Relaxed surfaces of VAg3Se4 (P-43m)

Miller indices refer to the conventional cell with roughly a = 6.1 Å. A slab's termination, or an adsorbate's site, needn't be the most stable one. Unless it was free, the lattice is the bulk crystal's, which may come from another functional.

A (100) slab (18 Ag, 24 Se and 6 V atoms), relaxed in r2SCAN+rVV10:
48
Lattice="8.6067 0 0 0 8.6067 0 0 0 32.8176" pbc="T T F"
Ag 0 0 7.534
Se 4.303 2.528 8.817
Se 4.303 6.078 8.817
Se 0 2.013 8.996
Se 0 6.593 8.996
Ag 2.25 2.123 10.293
Ag 6.357 2.123 10.293
V 4.303 4.303 10.313
Ag 2.25 6.484 10.293
Ag 6.357 6.484 10.293
V 0 0 10.363
Se 1.947 0 11.704
Se 6.66 0 11.704
Se 2.336 4.303 11.689
Se 6.27 4.303 11.689
Ag 4.303 4.303 13.344
Ag 0 0 13.378
Se 0 1.953 15.038
Se 4.303 2.358 15.021
Se 4.303 6.249 15.021
Se 0 6.654 15.038
V 0 0 16.418
Ag 2.16 2.143 16.409
Ag 6.446 2.143 16.409
V 4.303 4.303 16.4
Ag 2.16 6.464 16.409
Ag 6.446 6.464 16.409
Se 1.945 0 17.797
Se 6.661 0 17.797
Se 2.351 4.303 17.78
Se 6.256 4.303 17.78
Ag 4.303 4.303 19.439
Ag 0 0 19.473
Se 0 1.967 21.128
Se 4.303 2.357 21.114
Se 4.303 6.25 21.114
Se 0 6.64 21.128
V 0 0 22.505
Ag 2.18 2.053 22.525
Ag 6.426 2.053 22.525
V 4.303 4.303 22.455
Ag 2.18 6.554 22.525
Ag 6.426 6.554 22.525
Se 2.29 4.303 23.822
Se 6.317 4.303 23.822
Se 1.775 0 24.001
Se 6.832 0 24.001
Ag 4.303 4.303 25.284

A (100) slab (9 Ag, 12 Se and 3 V atoms), relaxed in r2SCAN+rVV10 with the first 11 atoms held:
24
Lattice="6.0859 0 0 0 6.0859 0 0 0 31.1538" pbc="T T F"
Se 1.379 1.379 11.702
Se 4.707 4.707 11.702
Ag 0 0 13.366
Se 4.707 1.379 15.03
Se 1.379 4.707 15.03
V 0 0 16.409
Ag 3.043 0 16.409
Ag 0 3.043 16.409
Se 1.379 1.379 17.788
Se 4.707 4.707 17.788
Ag 0 0 19.452
Ag 0 0 7.436
Se 4.67 1.416 8.908
Se 1.416 4.67 8.908
V 0 0 10.347
Ag 3.043 0 10.317
Ag 0 3.043 10.317
Se 4.688 1.398 21.098
Se 1.398 4.688 21.098
V 0 0 22.448
Ag 3.043 0 22.548
Ag 0 3.043 22.548
Se 1.246 1.246 23.924
Se 4.84 4.84 23.924

A (111) slab (9 Ag, 12 Se and 3 V atoms), relaxed in r2SCAN+rVV10 with the first 8 atoms held:
24
Lattice="8.6067 0 0 4.3034 7.4536 0 0 0 23.3442" pbc="T T F"
Ag 4.303 0 10.794
Ag 2.152 3.727 10.794
Ag 6.455 3.727 10.794
Se 8.607 4.969 11.426
Se 2.353 1.359 11.754
Se 6.254 1.359 11.754
Se 4.303 4.737 11.754
V 4.303 2.485 12.551
Se 0 0 6.724
Ag 8.607 2.163 7.915
Ag 6.177 6.372 7.915
Ag 11.036 6.372 7.915
Se 6.689 3.862 8.221
Se 10.524 3.862 8.221
Se 8.607 7.183 8.221
V 8.607 4.969 9.053
Ag 2.132 1.231 14.313
Ag 6.475 1.231 14.313
Ag 4.303 4.992 14.313
Se 4.303 2.485 14.913
Se 8.607 2.235 15.493
Se 6.239 6.336 15.493
Se 10.974 6.336 15.493
V 0 0 15.839

A (211) slab (15 Ag, 20 Se and 5 V atoms), relaxed in r2SCAN+rVV10 with the first 16 atoms held:
40
Lattice="8.6067 0 0 0 10.541 0 0 0 25.7404" pbc="T T F"
Se 4.303 6.231 10.774
V 0 3.514 11.007
Se 0 5.902 11.007
Ag 4.303 8.784 11.007
Ag 2.152 1.757 12.249
Ag 6.455 1.757 12.249
Se 2.353 9.745 12.365
Se 6.254 9.745 12.365
Se 0 2.717 13.259
V 4.303 0 13.491
Se 4.303 2.389 13.491
Ag 0 5.271 13.491
Ag 2.152 8.784 14.734
Ag 6.455 8.784 14.734
Se 1.95 6.231 14.85
Se 6.656 6.231 14.85
Se 2.529 6.204 7.314
Se 6.077 6.204 7.314
Se 0 10.146 7.255
Ag 1.798 8.57 7.908
Ag 6.809 8.57 7.908
Se 4.303 9.37 8.443
V 4.303 7.016 8.534
Ag 0 1.306 9.022
Ag 2.121 5.313 9.676
Ag 6.485 5.313 9.676
Se 1.927 2.729 9.877
Se 6.68 2.729 9.877
Se 4.303 9.753 15.743
V 0 7.027 15.946
Se 0 9.488 15.916
Ag 4.303 1.775 15.985
Ag 2.161 5.224 17.206
Ag 6.445 5.224 17.206
Se 2.354 2.614 17.57
Se 6.253 2.614 17.57
V 4.303 3.583 18.214
Se 0 6.2 18.228
Ag 0 8.695 18.268
Se 4.303 5.813 18.64

A (311) slab (18 Ag, 24 Se and 6 V atoms), relaxed in r2SCAN+rVV10 with the first 19 atoms held:
48
Lattice="8.6067 0 0 4.3034 14.2726 0 0 0 25.3981" pbc="T T F"
Se 4.303 11.435 10.778
Se 1.95 4.602 10.95
Se 6.656 4.602 10.95
Ag 4.303 0 11.28
Ag 2.152 7.136 11.28
Ag 6.455 7.136 11.28
V 8.607 5.19 12.197
Se 4.303 7.906 12.441
Se 8.607 7.542 12.613
Se 2.353 0.709 12.785
Se 6.254 0.709 12.785
Ag 2.152 3.244 13.115
Ag 6.455 3.244 13.115
Ag 4.303 10.38 13.115
V 4.303 1.298 14.032
Se 8.607 4.014 14.276
Se 4.303 3.65 14.448
Se 6.254 11.09 14.62
Se 10.96 11.09 14.62
Se 6.83 12.413 7.237
Se 10.383 12.413 7.237
Se 8.607 2.006 7.792
Ag 4.303 7.741 7.881
Ag 1.828 0.385 8.229
Ag 6.779 0.385 8.229
V 8.607 12.977 8.596
Se 4.303 1.047 8.921
Se 6.31 8.536 9.128
Se 10.904 8.536 9.128
Ag 6.441 11.113 9.404
Ag 10.772 11.113 9.404
Ag 8.607 3.396 9.826
V 4.303 9.107 10.384
Se 8.607 11.763 10.681
Ag 8.607 6.488 14.962
Ag 6.35 13.662 14.96
Ag 10.863 13.662 14.96
V 4.303 11.679 15.868
Se 4.303 0.022 16.093
Se 4.303 13.925 16.475
Ag 4.303 2.452 16.64
Se 6.66 7.087 16.651
Se 10.553 7.087 16.651
Ag 6.378 9.703 16.82
Ag 10.836 9.703 16.82
V 8.607 7.933 17.443
Se 4.303 10.706 17.953
Se 8.607 10.037 18.234
